Relaxed structures: P63/mmc PtSb(10-11) on C2/c Y2SiO5(10-1)

6 cells of PtSb(10-11) on 2 of Y2SiO5(10-1), with [1-210] along [101]; the film is strained by +1.7% and +0.1% in the plane and −1.1% along its normal. The learned potential PET-MAD placed the film on the substrate, for up to three pairs of terminations. DFT then relaxed up to 6 Å on each side of the interface, with the rest of the substrate held and the rest of the film rigid, and the same atoms of each slab alone.

The interface (160 O, 48 Pt, 48 Sb, 32 Si and 64 Y atoms), relaxed in r2SCAN+rVV10:
352
Lattice="0 12.4875 0 -13.4079 0 0 0 0 44.8" pbc="T T F"
O -13.013 9.418 6.526
O -6.309 9.418 6.526
O -10.424 3.178 6.551
O -3.72 3.178 6.551
O -11.624 0.654 6.688
O -4.92 0.654 6.688
O -11.823 6.897 6.691
O -5.119 6.897 6.691
Y -11.753 11.051 7.245
Y -5.049 11.051 7.245
Y -11.698 4.808 7.251
Y -4.994 4.808 7.251
Si -10.818 1.858 7.401
Si -4.114 1.858 7.401
Si -12.64 8.102 7.39
Si -5.936 8.102 7.39
O -7.081 4.35 7.481
O -0.377 4.35 7.481
O -9.669 10.589 7.482
O -2.965 10.589 7.482
O -9.497 1.316 8.238
O -2.793 1.316 8.238
Y -7.441 2.315 8.195
Y -0.737 2.315 8.195
O -7.265 7.563 8.216
O -0.561 7.563 8.216
Y -9.325 8.552 8.197
Y -2.621 8.552 8.197
O -11.886 2.506 8.516
O -5.182 2.506 8.516
O -11.584 8.751 8.516
O -4.88 8.751 8.516
O -7.081 0.091 8.883
O -0.377 0.091 8.883
O -9.677 6.327 8.883
O -2.973 6.327 8.883
Y -7.578 5.545 9.287
Y -0.874 5.545 9.287
Y -9.175 11.784 9.291
Y -2.471 11.784 9.291
O -12.025 5.298 9.463
O -5.321 5.298 9.463
O -11.437 11.54 9.46
O -4.733 11.54 9.46
O -7.439 3.351 10.077
O -0.736 3.351 10.077
Si -10.657 5.924 10.124
Si -3.953 5.924 10.124
O -9.323 9.591 10.079
O -2.619 9.591 10.079
Si -12.803 12.168 10.12
Si -6.099 12.168 10.12
Y -11.762 3.095 10.654
Y -5.058 3.095 10.654
Y -11.702 9.342 10.653
Y -4.998 9.342 10.653
O -10.036 4.613 10.858
O -3.332 4.613 10.858
O -6.728 10.858 10.85
O -0.025 10.858 10.85
O -12.49 0.916 11.09
O -5.786 0.916 11.09
O -10.968 7.162 11.09
O -4.264 7.162 11.09
O -7.665 5.852 11.608
O -0.961 5.852 11.608
O -9.094 12.095 11.61
O -2.389 12.095 11.61
O -10.065 2.121 11.895
O -3.361 2.121 11.895
O -13.399 8.365 11.895
O -6.695 8.365 11.895
Y -8.346 3.652 12.086
Y -1.642 3.652 12.086
Y -8.414 9.896 12.086
Y -1.71 9.896 12.086
Si -9.445 0.807 12.637
Si -2.741 0.807 12.637
O -12.759 3.321 12.566
O -6.055 3.321 12.566
Si -7.315 7.051 12.637
Si -0.611 7.051 12.637
O -10.705 9.565 12.566
O -4.001 9.565 12.566
Y -12.559 1.166 13.309
Y -5.855 1.166 13.309
Y -10.905 7.409 13.309
Y -4.201 7.409 13.309
O -8.118 1.431 13.381
O -1.414 1.431 13.381
O -8.642 7.675 13.381
O -1.938 7.675 13.381
O -10.494 0.32 13.784
O -3.79 0.32 13.784
O -12.97 6.564 13.784
O -6.266 6.564 13.784
O -10.494 5.276 13.983
O -3.79 5.276 13.983
O -12.97 11.52 13.983
O -6.266 11.52 13.983
O -8.118 4.165 14.386
O -1.414 4.165 14.386
O -8.642 10.408 14.386
O -1.938 10.408 14.386
Y -12.559 4.43 14.458
Y -5.855 4.43 14.458
Y -10.905 10.674 14.458
Y -4.201 10.674 14.458
Si -9.445 4.789 15.13
Si -2.741 4.789 15.13
Si -7.315 11.032 15.13
Si -0.611 11.032 15.13
O -12.759 2.274 15.201
O -6.055 2.274 15.201
O -10.705 8.518 15.201
O -4.001 8.518 15.201
Y -8.346 1.943 15.681
Y -1.642 1.943 15.681
Y -8.414 8.187 15.681
Y -1.71 8.187 15.681
O -10.065 3.474 15.872
O -3.361 3.474 15.872
O -13.399 9.718 15.872
O -6.695 9.718 15.872
O -9.074 6.005 16.123
O -2.37 6.005 16.123
O -7.686 12.249 16.123
O -0.982 12.249 16.123
O -12.426 4.715 16.71
O -5.722 4.715 16.71
O -11.038 10.959 16.71
O -4.334 10.959 16.71
O -10.047 1.002 16.961
O -3.344 1.002 16.961
O -6.713 7.246 16.961
O -0.009 7.246 16.961
Y -11.765 2.533 17.152
Y -5.062 2.533 17.152
Y -11.698 8.777 17.152
Y -4.994 8.777 17.152
O -7.353 2.202 17.632
O -0.649 2.202 17.632
O -9.407 8.446 17.632
O -2.703 8.446 17.632
Si -12.797 5.932 17.703
Si -6.093 5.932 17.703
Si -10.667 12.175 17.703
Si -3.963 12.175 17.703
Y -7.553 0.046 18.375
Y -0.849 0.046 18.375
O -11.994 0.312 18.447
O -5.29 0.312 18.447
Y -9.207 6.29 18.375
Y -2.503 6.29 18.375
O -11.47 6.556 18.447
O -4.766 6.556 18.447
O -7.142 5.444 18.85
O -0.438 5.444 18.85
O -9.618 11.688 18.85
O -2.914 11.688 18.85
O -9.618 4.157 19.05
O -2.914 4.157 19.05
O -7.142 10.4 19.05
O -0.438 10.4 19.05
O -11.994 3.046 19.452
O -5.29 3.046 19.452
Y -7.553 3.311 19.524
Y -0.849 3.311 19.524
O -11.47 9.289 19.452
O -4.766 9.289 19.452
Y -9.207 9.555 19.524
Y -2.503 9.555 19.524
Si -10.667 3.669 20.196
Si -3.963 3.669 20.196
Si -12.797 9.913 20.196
Si -6.093 9.913 20.196
O -7.353 1.155 20.267
O -0.649 1.155 20.267
O -9.407 7.399 20.267
O -2.703 7.399 20.267
Y -11.765 0.824 20.747
Y -5.062 0.824 20.747
Y -11.698 7.068 20.747
Y -4.994 7.068 20.747
O -10.042 2.349 20.917
O -3.342 2.354 20.942
O -6.726 8.585 20.899
O -0.014 8.601 20.948
O -11.017 4.894 21.187
O -4.325 4.886 21.182
O -12.442 11.123 21.204
O -5.748 11.134 21.195
O -7.695 3.615 21.772
O -0.943 3.575 21.769
O -2.414 9.814 21.774
O -9.077 9.858 21.768
O -6.66 6.123 22.045
O -10.078 12.38 22.015
O -13.331 6.107 22.092
O -3.433 12.345 22.085
Y -8.352 1.436 22.211
Y -1.647 1.378 22.19
Y -1.729 7.622 22.216
Y -8.4 7.681 22.203
O -12.702 1.065 22.715
O -6.011 1.155 22.726
O -4.048 7.321 22.711
O -10.755 7.414 22.712
Si -7.306 4.817 22.774
Si -0.577 4.774 22.784
Si -2.798 11.007 22.787
Si -9.463 11.069 22.757
Y -4.215 5.126 23.437
Y -10.944 5.225 23.442
O -1.934 5.431 23.438
O -8.633 5.498 23.478
Y -12.582 11.374 23.477
Y -5.835 11.446 23.46
O -8.138 11.734 23.477
O -1.441 11.663 23.451
O -12.947 4.263 23.936
O -6.284 4.291 23.935
O -6.34 9.309 23.905
O -3.827 10.499 23.945
O -10.503 10.57 23.916
O -10.424 3.107 23.98
O -3.745 3.037 24.231
O -1.352 1.873 24.382
O -13.023 9.286 24.362
O -8.07 1.964 24.491
O -2 8.109 24.457
O -8.71 8.22 24.456
Y -12.426 2.069 24.571
Y -5.797 2.138 24.636
Y -4.383 8.276 24.613
Y -10.942 8.41 24.631
Si -7.351 8.868 25.11
Si -9.381 2.685 25.16
Si -2.518 2.651 25.241
O -12.902 0.06 25.307
O -6.187 0.121 25.327
O -3.917 6.237 25.27
O -10.599 6.372 25.295
Si -0.874 8.92 25.338
Y -1.869 6.009 25.716
Y -8.474 6.095 25.687
O -6.626 7.563 25.748
Y -8.267 12.264 25.708
Y -1.577 12.285 25.667
O -10.141 1.401 25.849
O -1.832 3.888 25.968
O -7.724 10.135 26.032
O -1.54 10.178 26.046
O -8.954 3.926 26.097
O -3.061 1.448 26.214
O -0.397 7.737 26.396
Sb -10.948 9.883 28.037
Sb -10.974 1.506 28.157
Sb -4.344 3.753 28.203
Sb -11.157 5.77 28.203
Sb -4.3 7.859 28.177
Sb -4.411 11.927 28.249
Pt -9.27 7.713 28.525
Sb -7.54 1.586 28.645
Pt -2.565 1.582 28.555
Pt -9.24 3.666 28.554
Sb -0.835 7.904 28.576
Sb -7.64 9.826 28.581
Pt -9.2 11.962 28.595
Sb -0.908 3.693 28.693
Pt -2.476 5.855 28.653
Pt -2.516 9.948 28.671
Sb -7.494 5.717 28.754
Sb -0.807 11.999 28.794
Pt -11.86 7.899 29.799
Pt -5.05 1.582 29.897
Pt -11.748 3.692 29.914
Pt -5.022 5.773 29.927
Pt -5.139 9.879 29.885
Pt -11.729 11.91 29.887
Sb -2.509 1.588 31.133
Sb -9.248 3.657 31.142
Sb -9.321 7.834 31.176
Sb -2.584 9.896 31.229
Sb -9.281 11.965 31.249
Sb -2.567 5.744 31.285
Pt -7.469 1.571 31.366
Pt -0.733 3.677 31.417
Pt -7.462 5.74 31.433
Pt -7.484 9.876 31.401
Pt -0.721 7.818 31.483
Pt -0.734 11.997 31.47
Sb -12.261 1.562 31.593
Sb -5.569 3.66 31.615
Sb -12.297 5.773 31.601
Sb -5.619 7.827 31.649
Sb -5.625 11.976 31.602
Sb -12.305 9.896 31.654
Pt -9.786 1.576 32.907
Pt -3.084 3.646 32.905
Pt -9.828 5.754 32.875
Pt -3.078 7.824 32.933
Pt -3.146 11.993 32.852
Pt -9.771 9.896 32.952
Sb -7.253 1.579 34.178
Sb -0.549 3.66 34.178
Sb -7.253 5.741 34.178
Sb -0.549 7.822 34.178
Sb -7.253 9.904 34.178
Sb -0.549 11.985 34.178
Pt -12.115 1.578 34.428
Pt -5.411 3.659 34.428
Pt -12.115 5.74 34.428
Pt -5.411 7.822 34.428
Pt -12.115 9.903 34.428
Pt -5.411 11.984 34.428
Sb -3.556 1.578 34.633
Sb -10.26 3.659 34.633
Sb -3.556 5.74 34.633
Sb -10.26 7.821 34.633
Sb -3.556 9.903 34.633
Sb -10.26 11.984 34.633
Pt -1.092 1.578 35.879
Pt -7.796 3.659 35.879
Pt -1.092 5.74 35.879
Pt -7.796 7.822 35.879
Pt -1.092 9.903 35.879
Pt -7.796 11.984 35.879
Sb -11.87 1.572 37.107
Sb -5.166 3.653 37.107
Sb -11.87 5.734 37.107
Sb -5.166 7.815 37.107
Sb -11.87 9.897 37.107
Sb -5.166 11.978 37.107
Pt -3.404 1.568 37.346
Pt -10.108 3.65 37.346
Pt -3.404 5.731 37.346
Pt -10.108 7.812 37.346
Pt -3.404 9.893 37.346
Pt -10.108 11.975 37.346
Sb -8.454 1.57 37.783
Sb -1.75 3.651 37.783
Sb -8.454 5.732 37.783
Sb -1.75 7.813 37.783
Sb -8.454 9.895 37.783
Sb -1.75 11.976 37.783
Pt -5.987 1.571 38.334
Pt -12.691 3.653 38.334
Pt -5.987 5.734 38.334
Pt -12.691 7.815 38.334
Pt -5.987 9.896 38.334
Pt -12.691 11.978 38.334

The strained slab of P63/mmc PtSb(10-11) alone (48 Pt and 48 Sb atoms), relaxed in r2SCAN+rVV10:
96
Lattice="0 12.4875 0 -13.4079 0 0 0 0 24" pbc="T T F"
Sb -10.92 1.575 6.951
Sb -4.216 3.656 6.951
Sb -10.92 5.738 6.951
Sb -4.216 7.819 6.951
Sb -10.92 9.9 6.951
Sb -4.216 11.981 6.951
Sb -7.507 1.576 7.349
Sb -0.803 3.657 7.349
Sb -7.506 5.739 7.349
Sb -0.802 7.819 7.349
Sb -7.506 9.901 7.349
Sb -0.803 11.982 7.349
Pt -2.461 1.576 7.411
Pt -9.165 3.658 7.411
Pt -2.461 5.739 7.411
Pt -9.165 7.82 7.411
Pt -2.461 9.901 7.411
Pt -9.165 11.982 7.411
Pt -5.026 1.574 8.63
Pt -11.73 3.655 8.631
Pt -5.026 5.736 8.63
Pt -11.73 7.817 8.631
Pt -5.026 9.899 8.63
Pt -11.73 11.98 8.63
Sb -2.56 1.575 9.986
Sb -9.263 3.656 9.986
Sb -2.559 5.738 9.986
Sb -9.263 7.819 9.986
Sb -2.559 9.9 9.986
Sb -9.263 11.981 9.986
Pt -7.449 1.576 10.091
Pt -0.746 3.657 10.091
Pt -7.449 5.739 10.091
Pt -0.746 7.82 10.091
Pt -7.449 9.901 10.091
Pt -0.746 11.982 10.091
Sb -12.3 1.575 10.35
Sb -5.596 3.656 10.35
Sb -12.3 5.738 10.351
Sb -5.596 7.819 10.35
Sb -12.3 9.9 10.35
Sb -5.596 11.981 10.35
Pt -9.76 1.575 11.677
Pt -3.056 3.656 11.677
Pt -9.76 5.737 11.678
Pt -3.056 7.819 11.677
Pt -9.76 9.9 11.677
Pt -3.056 11.981 11.677
Sb -7.238 1.576 12.906
Sb -0.534 3.657 12.906
Sb -7.238 5.738 12.906
Sb -0.534 7.82 12.906
Sb -7.238 9.901 12.906
Sb -0.534 11.982 12.906
Pt -12.1 1.575 13.156
Pt -5.396 3.656 13.156
Pt -12.1 5.737 13.156
Pt -5.396 7.819 13.156
Pt -12.1 9.9 13.156
Pt -5.396 11.981 13.156
Sb -3.541 1.575 13.361
Sb -10.245 3.656 13.361
Sb -3.541 5.737 13.361
Sb -10.245 7.819 13.361
Sb -3.541 9.9 13.361
Sb -10.245 11.981 13.361
Pt -1.077 1.575 14.607
Pt -7.781 3.656 14.607
Pt -1.077 5.737 14.607
Pt -7.781 7.819 14.607
Pt -1.077 9.9 14.607
Pt -7.781 11.981 14.607
Sb -11.855 1.569 15.835
Sb -5.151 3.65 15.835
Sb -11.855 5.731 15.835
Sb -5.151 7.812 15.835
Sb -11.855 9.894 15.835
Sb -5.151 11.975 15.835
Pt -3.389 1.566 16.074
Pt -10.093 3.647 16.074
Pt -3.389 5.728 16.074
Pt -10.093 7.809 16.074
Pt -3.389 9.891 16.074
Pt -10.093 11.972 16.074
Sb -8.439 1.567 16.511
Sb -1.735 3.648 16.511
Sb -8.439 5.729 16.511
Sb -1.735 7.81 16.511
Sb -8.439 9.892 16.511
Sb -1.735 11.973 16.511
Pt -5.972 1.569 17.062
Pt -12.676 3.65 17.062
Pt -5.972 5.731 17.062
Pt -12.676 7.812 17.062
Pt -5.972 9.894 17.062
Pt -12.676 11.975 17.062
